Relaxed structures: Im-3m Fe(110) on Fm-3m PbSe(110)

9 cells of Fe(110) on 2 of PbSe(110), with [1-1-1] along [1-1-2]; the film is strained by +1.5% and +1.5% in the plane and −1.6% along its normal. The learned potential PET-MAD placed the film on the substrate, for up to three pairs of terminations. DFT then relaxed up to 6 Å on each side of the interface, with the rest of the substrate held and the rest of the film rigid, and the same atoms of each slab alone.

The interface (Fe54Pb22Se22), relaxed in r2SCAN+rVV10:
98
Lattice="4.3452 6.145 0 -4.3452 6.145 0 0 0 48" pbc="T T F"
Pb 0.002 0.197 6.914
Se -0.003 2.986 6.877
Pb 0.002 6.342 6.914
Se -0.003 9.132 6.877
Pb -2.175 3.083 8.82
Pb 2.17 3.083 8.82
Se -2.171 6.138 8.844
Se 2.174 6.138 8.844
Pb 0.001 0.026 11.228
Se 0.002 3.039 11.229
Pb 0.001 6.171 11.228
Se 0.002 9.184 11.229
Pb -2.173 3.072 13.31
Pb 2.173 3.072 13.31
Se -2.173 6.145 13.31
Se 2.173 6.145 13.31
Pb 0 0 15.483
Se 0 3.072 15.483
Pb 0 6.145 15.483
Se 0 9.217 15.483
Pb -2.173 3.072 17.655
Pb 2.173 3.072 17.655
Se -2.173 6.145 17.655
Se 2.173 6.145 17.655
Pb 0 0 19.828
Se 0 3.072 19.828
Pb 0 6.145 19.828
Se 0 9.217 19.828
Pb -2.173 3.072 22
Pb 2.173 3.072 22
Se -2.173 6.145 22
Se 2.173 6.145 22
Se 0.042 3.03 24.288
Pb 0.044 6.044 24.293
Se -0.071 9.169 24.258
Pb 0.034 12.206 24.254
Pb 2.132 9.039 26.222
Se -2.187 6.06 26.269
Se 2.259 6.171 26.298
Pb -2.13 8.888 26.284
Pb 0.615 4.874 28.565
Pb 0.108 10.695 28.637
Se -1.302 2.53 29.214
Se -0.846 7.502 29.194
Fe -2.686 6.763 30.919
Fe 1.107 8.136 30.907
Fe -0.791 1.139 31.047
Fe 0.554 3.292 31.031
Fe -1.837 4.085 30.988
Fe 2.075 5.284 31.009
Fe -1.326 8.934 31.02
Fe -0.277 6.053 31.051
Fe 0.166 10.934 31.2
Fe 1.121 1.964 32.993
Fe -1.306 2.651 32.987
Fe 2.556 4.021 33.036
Fe 0.148 4.698 33.007
Fe -2.262 5.398 33.004
Fe 1.594 6.75 32.989
Fe -0.816 7.445 32.994
Fe 0.64 9.463 33.036
Fe 4.007 6.081 33.075
Fe -0.825 1.301 35.01
Fe 0.63 3.332 34.995
Fe -1.784 4.019 34.988
Fe 2.071 5.392 35.004
Fe -0.34 6.067 34.988
Fe -2.75 6.753 34.998
Fe 1.114 8.107 34.999
Fe -1.298 8.791 35.003
Fe 0.148 10.841 35.016
Fe 1.109 1.969 36.99
Fe -1.305 2.651 36.99
Fe 2.558 4.017 36.99
Fe 0.144 4.7 36.99
Fe -2.27 5.383 36.99
Fe 4.006 6.065 36.99
Fe 1.592 6.748 36.99
Fe -0.822 7.431 36.99
Fe 0.627 9.479 36.99
Fe -0.822 1.286 38.976
Fe 0.627 3.334 38.976
Fe -1.787 4.017 38.976
Fe 2.075 5.383 38.976
Fe -0.339 6.065 38.976
Fe -2.753 6.748 38.976
Fe 1.109 8.114 38.976
Fe -1.304 8.796 38.976
Fe 0.144 10.845 38.976
Fe 1.109 1.969 40.962
Fe -1.305 2.651 40.962
Fe 2.558 4.017 40.962
Fe 0.144 4.7 40.962
Fe -2.27 5.383 40.962
Fe 4.006 6.065 40.962
Fe 1.592 6.748 40.962
Fe -0.822 7.431 40.962
Fe 0.627 9.479 40.962

The strained slab of Im-3m Fe(110) alone (Fe54), relaxed in r2SCAN+rVV10:
54
Lattice="4.3452 6.145 0 -4.3452 6.145 0 0 0 23.04" pbc="T T F"
Fe -0.831 1.296 6.565
Fe 0.618 3.345 6.565
Fe -1.796 4.028 6.565
Fe 2.066 5.393 6.565
Fe -0.348 6.076 6.565
Fe -2.762 6.759 6.565
Fe 1.101 8.124 6.565
Fe -1.313 8.807 6.565
Fe 0.135 10.855 6.565
Fe 1.101 1.979 8.528
Fe -1.313 2.662 8.528
Fe 2.549 4.028 8.528
Fe 0.135 4.71 8.528
Fe -2.279 5.393 8.528
Fe 3.998 6.076 8.528
Fe 1.583 6.759 8.528
Fe -0.831 7.442 8.528
Fe 0.618 9.49 8.528
Fe -0.831 1.296 10.522
Fe 0.618 3.345 10.522
Fe -1.796 4.028 10.522
Fe 2.066 5.393 10.522
Fe -0.348 6.076 10.522
Fe -2.762 6.759 10.522
Fe 1.101 8.124 10.522
Fe -1.313 8.807 10.522
Fe 0.135 10.855 10.522
Fe 1.101 1.979 12.513
Fe -1.313 2.662 12.513
Fe 2.549 4.028 12.513
Fe 0.135 4.71 12.513
Fe -2.279 5.393 12.513
Fe 3.998 6.076 12.513
Fe 1.583 6.759 12.513
Fe -0.831 7.442 12.513
Fe 0.618 9.49 12.513
Fe -0.831 1.296 14.499
Fe 0.618 3.345 14.499
Fe -1.796 4.028 14.499
Fe 2.066 5.393 14.499
Fe -0.348 6.076 14.499
Fe -2.762 6.759 14.499
Fe 1.101 8.124 14.499
Fe -1.313 8.807 14.499
Fe 0.135 10.855 14.499
Fe 1.101 1.979 16.486
Fe -1.313 2.662 16.486
Fe 2.549 4.028 16.486
Fe 0.135 4.71 16.486
Fe -2.279 5.393 16.486
Fe 3.998 6.076 16.486
Fe 1.583 6.759 16.486
Fe -0.831 7.442 16.486
Fe 0.618 9.49 16.486
